Relaxed surfaces of NbWO5 (C2/c)

Miller indices refer to the conventional cell with roughly a = 8.4 Å, b = 6.2 Å, c = 7.1 Å, beta = 115.3°. A slab's termination, or an adsorbate's site, needn't be the most stable one. Unless it was free, the lattice is the bulk crystal's, which may come from another functional.

A (11-2) slab (8 Nb, 40 O and 8 W atoms, net moment 7.9 μB), relaxed in r2SCAN with the first 24 atoms held:
56
Lattice="5.2294 0 0 0.6893 10.4174 0 0 0 26.8625" pbc="T T F"
O 5.259 5.302 11.27
O 5.512 8.069 11.697
O 2.625 5.477 11.827
Nb 4.091 6.749 11.781
Nb 3.941 1.332 11.95
O 0.177 2.605 11.904
W 1.401 4.041 11.865
W 1.745 9.25 11.865
O 2.519 0.013 12.034
O 2.772 2.779 12.461
O 5.887 10.405 13.04
O 2.608 8.12 13.209
O 4.491 6.517 13.653
O 1.213 4.233 13.822
O 3.638 1.441 14.402
O 3.891 4.208 14.829
Nb 2.47 2.888 14.913
W 5.009 0.179 14.997
O 1.004 1.615 14.958
W 5.354 5.388 14.997
O 4.475 9.161 15.036
Nb 3.009 7.888 15.082
O 1.588 6.568 15.166
O 1.841 9.335 15.592
O 3.621 1.564 7.546
O 1.656 3.939 7.482
O 1.653 6.566 8.443
O 1.408 9.304 8.367
W 2.527 2.753 8.456
O 4.044 9.319 8.502
O 1.05 1.577 8.581
O 4.188 4.029 8.607
Nb 4.762 0.406 8.788
W 2.746 8.064 8.81
Nb 5.504 5.213 9.06
O 4.304 6.634 9.411
O 1.609 3.896 9.925
O 3.505 1.693 10.011
O 5.186 0.065 10.65
O 2.814 8.032 10.697
O 1.224 4.155 16.213
O 4.285 6.606 16.166
O 4.801 0.325 16.937
O 2.905 2.528 16.852
O 2.796 8.004 17.452
Nb 1.596 9.425 17.802
Nb 1.649 3.814 18.074
W 4.353 6.574 18.052
O 2.222 0.192 18.256
O 5.36 2.643 18.282
W 3.883 1.467 18.407
O 3.056 5.319 18.36
O 5.446 8.071 18.42
O 0.462 5.333 18.496
O 2.789 2.656 19.316
O 4.754 0.281 19.38

A (10-2) slab (12 Nb, 60 O and 12 W atoms, net moment 4.2 μB), relaxed in r2SCAN with the first 28 atoms held:
84
Lattice="6.1434 0 0 0 15.2579 0 0 0 24.7504" pbc="T T F"
O 4.242 0.115 11.03
O 1.902 7.744 11.03
O 0.203 5.729 11.39
O 5.94 13.358 11.39
O 0.203 1.849 11.541
Nb 0.166 3.789 11.465
O 2.305 3.789 11.465
W 0 7.603 11.465
O 5.94 9.478 11.541
O 3.838 11.418 11.465
Nb 5.978 11.418 11.465
W 0 15.232 11.465
O 4.242 7.463 11.9
O 1.902 15.092 11.9
O 4.974 3.923 12.85
O 1.17 11.552 12.85
O 3.275 1.908 13.21
O 2.868 9.537 13.21
W 3.072 3.782 13.285
O 0.767 7.597 13.285
Nb 2.906 7.597 13.285
W 3.072 11.411 13.285
Nb 3.237 15.226 13.285
O 5.377 15.226 13.285
O 2.868 5.657 13.361
O 3.275 13.286 13.361
O 1.17 3.642 13.72
O 4.974 11.271 13.72
O 0.315 0.003 6.181
O 5.829 7.631 6.181
O 6.053 5.542 7.742
O 0.09 13.171 7.742
O 5.893 1.985 7.807
W 0.213 7.611 7.786
O 0.251 9.614 7.807
W 5.931 15.24 7.786
O 3.642 3.81 7.864
O 2.502 11.439 7.864
O 2.037 7.535 8.149
O 4.106 15.164 8.149
Nb 5.535 3.805 8.221
Nb 0.608 11.434 8.221
O 0.985 3.841 9.435
O 5.272 7.574 9.424
O 5.159 11.47 9.435
O 0.871 15.203 9.424
O 2.801 1.885 9.557
W 2.84 3.744 9.567
O 3.343 9.514 9.557
W 3.303 11.373 9.567
O 3.096 5.638 9.683
Nb 3.213 7.548 9.711
O 3.048 13.267 9.683
Nb 2.931 15.177 9.711
O 4.802 3.682 10.082
O 1.342 11.311 10.082
O 1.73 0.075 14.668
O 4.413 7.703 14.668
Nb 6.003 3.837 15.039
Nb 0.141 11.466 15.039
O 6.119 5.748 15.067
O 0.024 13.377 15.067
W 5.912 0.012 15.183
O 5.872 1.872 15.193
W 0.232 7.641 15.183
O 0.271 9.501 15.193
O 3.943 3.811 15.327
O 2.087 7.545 15.315
O 2.2 11.44 15.327
O 4.057 15.174 15.315
Nb 3.68 7.581 16.529
Nb 2.463 15.209 16.529
O 1.035 3.851 16.601
O 5.109 11.48 16.601
O 2.821 1.772 16.943
O 5.574 7.576 16.886
O 3.322 9.401 16.943
O 0.57 15.205 16.886
W 2.859 3.775 16.964
O 3.162 5.843 17.008
W 3.284 11.404 16.964
O 2.982 13.472 17.008
O 3.386 3.754 18.57
O 2.757 11.383 18.57

A (10-1) slab (8 Nb, 40 O and 8 W atoms, net moment 7.1 μB), relaxed in r2SCAN with the first 22 atoms held:
56
Lattice="6.1434 0 0 0 8.4413 0 0 0 28.226" pbc="T T F"
Nb 0.166 3.442 11.871
O 2.305 3.442 11.871
O 0.767 7.662 11.871
Nb 2.906 7.662 11.871
O 0.203 1.724 12.776
O 2.868 5.945 12.776
O 4.974 4.16 13.063
O 4.242 8.381 13.063
W 0 0 13.516
W 3.072 4.221 13.516
O 1.902 0.061 13.969
O 1.17 4.281 13.969
O 3.275 2.497 14.257
O 5.94 6.717 14.257
Nb 3.237 0.779 15.161
O 5.377 0.779 15.161
O 3.838 5 15.161
Nb 5.978 5 15.161
O 5.94 3.282 16.065
O 3.275 7.503 16.065
O 1.902 1.497 16.353
O 1.17 5.718 16.353
O 6.121 2.355 7.369
O 3.094 6.576 7.369
O 3.647 1.705 8.71
O 5.568 5.926 8.71
Nb 5.632 1.805 8.892
Nb 3.583 6.026 8.892
O 0.077 0.04 9.189
O 2.995 4.26 9.189
O 0.982 2.639 9.984
O 2.089 6.859 9.984
W 2.885 2.577 10.138
W 0.187 6.798 10.138
O 4.765 2.874 10.667
O 4.45 7.094 10.667
O 2.771 0.964 11.042
O 0.3 5.185 11.042
W 6.107 1.573 16.749
W 3.108 5.793 16.749
O 4.211 1.452 17.242
O 5.005 5.673 17.242
O 2.799 4.005 17.507
O 0.273 8.226 17.507
Nb 2.809 2.302 18.18
Nb 0.263 6.522 18.18
O 0.721 2.27 18.626
O 2.351 6.491 18.626
O 4.172 3.002 19.549
O 5.044 7.223 19.549
O 2.753 0.747 19.581
O 0.319 4.968 19.581
W 5.922 3.284 19.878
W 3.293 7.504 19.878
O 0.197 2.808 21.455
O 2.875 7.029 21.455

A (001) slab (4 Nb, 20 O and 4 W atoms, net moment 1.3 μB), relaxed in r2SCAN with the first 11 atoms held:
28
Lattice="5.2294 0 0 -1.6208 4.9719 0 0 0 28.4449" pbc="T T F"
O 1.345 0.469 11.877
O 0.745 3.004 12.419
O 3.296 2.35 13.185
Nb -0.677 4.082 13.185
O 4.708 0.127 13.951
O 0.492 4.884 14.493
W 3.484 1.267 14.826
O -0.374 2.622 15.158
O 2.26 2.407 15.7
O 3.672 0.183 16.466
Nb 0.794 3.424 16.466
O 1.017 3.394 6.827
W 1.286 3.901 8.428
O 2.733 4.921 8.542
O -0.086 4.847 9.064
O 1.315 2.454 9.602
Nb 0.168 0.654 10.299
O 3.762 1.493 10.68
O 3.159 3.975 11.258
W 2.185 2.298 11.484
O -0.692 4.384 17.245
O 0.28 1.931 17.755
W 4.747 0.179 18.213
O 2.087 3.554 18.295
O 3.344 1.112 19.14
Nb 1.69 1.928 19.459
O 0.57 0.268 19.694
O 1.637 2.696 20.967
